Relaxed surfaces of RhSi (P213)

Miller indices refer to the conventional cell with roughly a = 4.7 Å. A slab's termination, or an adsorbate's site, needn't be the most stable one. Unless it was free, the lattice is the bulk crystal's, which may come from another functional.

A (210) slab (20 Rh and 20 Si atoms), relaxed in r2SCAN:
40
Lattice="4.6823 0 0 0 10.4698 0 0 0 25.1953" pbc="T T F"
Si 2.846 1.463 7.465
Si 1.834 5.491 8.004
Rh 0.466 1.843 8.057
Rh 1.967 9.925 8.313
Rh 4.166 5.93 8.719
Rh 2.796 3.409 8.848
Si 4.319 10.23 8.897
Si 2.794 7.855 9.202
Si 0.406 3.739 9.521
Si 1.897 1.278 9.935
Rh 0.521 8.19 10.096
Rh 1.867 5.649 10.386
Rh 4.195 1.657 10.745
Rh 2.792 9.639 10.959
Si 4.241 6.11 11.085
Si 2.776 3.616 11.356
Si 0.411 9.993 11.733
Si 1.894 7.526 12.021
Rh 0.448 3.989 12.13
Rh 1.846 1.484 12.394
Rh 4.188 7.939 12.801
Rh 2.79 5.433 13.066
Si 4.235 1.897 13.175
Si 2.752 9.899 13.463
Si 0.435 5.807 13.839
Si 1.9 3.313 14.11
Rh 0.451 10.254 14.236
Rh 1.854 7.766 14.45
Rh 4.208 3.774 14.81
Rh 2.862 1.233 15.099
Si 4.238 8.145 15.26
Si 2.747 5.684 15.674
Si 0.452 1.568 15.993
Rh 0.455 6.014 16.347
Si 1.978 9.663 16.299
Rh 1.825 3.493 16.476
Rh 4.308 9.968 16.882
Rh 2.807 7.58 17.139
Si 4.175 3.932 17.192
Si 0.505 7.96 17.73

A (201) slab (20 Rh and 20 Si atoms), relaxed in r2SCAN:
40
Lattice="4.6823 0 0 0 10.4698 0 0 0 23.3774" pbc="T T F"
Si 2.874 3.685 7.252
Rh 1.832 8.841 7.281
Si 1.79 0.795 7.534
Rh 2.86 6.088 7.502
Si 4.212 9.571 7.535
Rh 0.551 4.348 7.688
Si 0.509 6.78 7.719
Rh 4.163 1.589 7.798
Si 2.781 7.794 9.226
Rh 1.856 2.466 9.313
Si 1.939 5.062 9.509
Si 4.227 3.319 9.619
Rh 2.789 10.246 9.559
Rh 0.466 8.579 9.724
Si 0.388 0.559 9.922
Rh 4.257 5.851 9.937
Rh 1.9 6.715 11.339
Si 2.756 1.522 11.388
Rh 2.756 3.987 11.595
Si 1.917 9.231 11.649
Si 4.258 7.52 11.728
Rh 0.415 2.295 11.782
Si 0.415 4.76 11.989
Rh 4.241 10.037 12.038
Rh 1.916 0.431 13.44
Si 2.729 5.723 13.456
Rh 2.807 8.173 13.654
Si 1.886 2.963 13.758
Rh 0.448 6.506 13.818
Si 4.28 1.22 13.869
Rh 4.197 3.816 14.064
Si 0.44 8.958 14.152
Rh 1.821 4.693 15.58
Rh 2.892 1.934 15.69
Si 2.85 9.971 15.659
Si 4.131 5.487 15.843
Si 1.871 7.181 15.843
Rh 0.519 0.194 15.876
Si 0.533 2.597 16.126
Rh 4.173 7.911 16.096
